Relaxed surfaces of GaHf3N2 (P63/mmc)

Miller indices refer to the conventional cell with roughly a = 3.2 Å, c = 19.3 Å. A slab's termination, or an adsorbate's site, needn't be the most stable one. Unless it was free, the lattice is the bulk crystal's, which may come from another functional.

A (0001) slab with O added as an adsorbate (Ga8Hf24N16O), relaxed in RPBE with the first 24 atoms held:
49
Lattice="6.4349 0 0 -3.2175 5.5728 0 0 0 32.3067" pbc="T T F"
Ga 0 0 6.228
Ga 3.217 0 6.228
Ga -1.609 2.786 6.228
Ga 1.609 2.786 6.228
Hf 1.609 0.929 8.462
Hf 4.826 0.929 8.462
Hf 0 3.715 8.462
Hf 3.217 3.715 8.462
N 0 1.858 9.831
N 3.217 1.858 9.831
N -1.609 4.644 9.831
N 1.609 4.644 9.831
Hf 0 0 11.136
Hf 3.217 0 11.136
Hf -1.609 2.786 11.136
Hf 1.609 2.786 11.136
N 1.609 0.929 12.441
N 4.826 0.929 12.441
N 0 3.715 12.441
N 3.217 3.715 12.441
Hf 0 1.858 13.785
Hf 3.217 1.858 13.785
Hf -1.609 4.644 13.785
Hf 1.609 4.644 13.785
Ga 0 0 16.023
Ga 3.217 0.006 16.023
Ga 1.614 2.783 16.023
Ga 4.821 2.783 16.023
Hf 0 1.866 18.264
Hf 3.217 1.858 18.269
Hf -1.602 4.64 18.264
Hf 1.602 4.64 18.264
N 1.599 0.923 19.578
N 4.836 0.923 19.578
N 0 3.715 19.594
N 3.217 3.726 19.578
Hf 0 0 20.925
Hf 3.217 0.016 20.866
Hf 1.623 2.778 20.866
Hf 4.812 2.778 20.866
N 0 1.839 22.199
N 3.217 1.858 22.221
N -1.625 4.653 22.199
N 1.625 4.653 22.199
Hf 0 3.715 23.438
Hf 1.628 0.94 23.626
Hf 4.807 0.94 23.626
Hf 3.217 3.693 23.626
O 0 0 24.605

A (0001) slab with O added as an adsorbate (Ga8Hf24N16O), relaxed in RPBE with the first 24 atoms held:
49
Lattice="6.4349 0 0 -3.2175 5.5728 0 0 0 32.3067" pbc="T T F"
Ga 0 0 6.228
Ga 3.217 0 6.228
Ga -1.609 2.786 6.228
Ga 1.609 2.786 6.228
Hf 1.609 0.929 8.462
Hf 4.826 0.929 8.462
Hf 0 3.715 8.462
Hf 3.217 3.715 8.462
N 0 1.858 9.831
N 3.217 1.858 9.831
N -1.609 4.644 9.831
N 1.609 4.644 9.831
Hf 0 0 11.136
Hf 3.217 0 11.136
Hf -1.609 2.786 11.136
Hf 1.609 2.786 11.136
N 1.609 0.929 12.441
N 4.826 0.929 12.441
N 0 3.715 12.441
N 3.217 3.715 12.441
Hf 0 1.858 13.785
Hf 3.217 1.858 13.785
Hf -1.609 4.644 13.785
Hf 1.609 4.644 13.785
Ga 0 0.001 16.027
Ga 3.217 0 16.022
Ga -1.608 2.786 16.027
Ga 1.608 2.786 16.027
Hf 0 1.858 18.267
Hf 3.217 1.858 18.263
Hf -1.609 4.644 18.263
Hf 1.609 4.644 18.263
N 1.618 0.923 19.595
N 4.817 0.923 19.595
N 0 3.726 19.595
N 3.217 3.715 19.586
Hf 0 0.002 20.881
Hf 3.217 0 20.95
Hf -1.607 2.785 20.881
Hf 1.607 2.785 20.881
N 0 1.858 22.149
N 3.217 1.855 22.191
N -1.607 4.645 22.191
N 1.607 4.645 22.191
Hf 3.217 3.715 23.447
Hf 1.554 0.96 23.656
Hf 4.881 0.96 23.656
Hf 0 3.652 23.656
O 0 1.858 24.767
